Relaxed structures from a DFT study of gaseous Hf(NH2)4; name: tetraamidohafnium

They can include metastable forms and fragments. An ion may have rearranged or come apart. Learned potentials proposed many of the starting structures.

The neutral form of Hf(NH2)4 (8 H, 1 Hf and 4 N atoms, singlet), relaxed in ωB97X-D3(BJ):
13
pbc="F F F"
Hf 0 0 0
N 1.088 0.999 -1.425
H 1.366 0.605 -2.314
H 1.485 1.925 -1.347
N 0.687 -1.932 0.097
H 1.663 -2.194 0.062
H 0.13 -2.775 0.125
N 0.217 0.916 1.824
H -0.283 1.748 2.109
H 0.778 0.597 2.602
N -1.992 0.017 -0.495
H -2.747 -0.155 0.156
H -2.391 0.251 -1.394

The cation of Hf(NH2)4 (8 H, 1 Hf and 4 N atoms, charge +1, doublet), relaxed in ωB97X-D3(BJ):
13
pbc="F F F"
Hf -0.114 0.269 -0.12
N 1.104 1.059 -1.503
H 0.868 1.235 -2.475
H 2.041 1.417 -1.349
N 0.582 -1.818 0.175
H 1.552 -2.137 0.107
H 0.014 -2.59 0.531
N 0.351 0.636 1.82
H 1.242 0.979 2.17
H -0.274 0.549 2.617
N -2.064 0.137 -0.569
H -2.827 0.008 0.088
H -2.475 0.256 -1.49
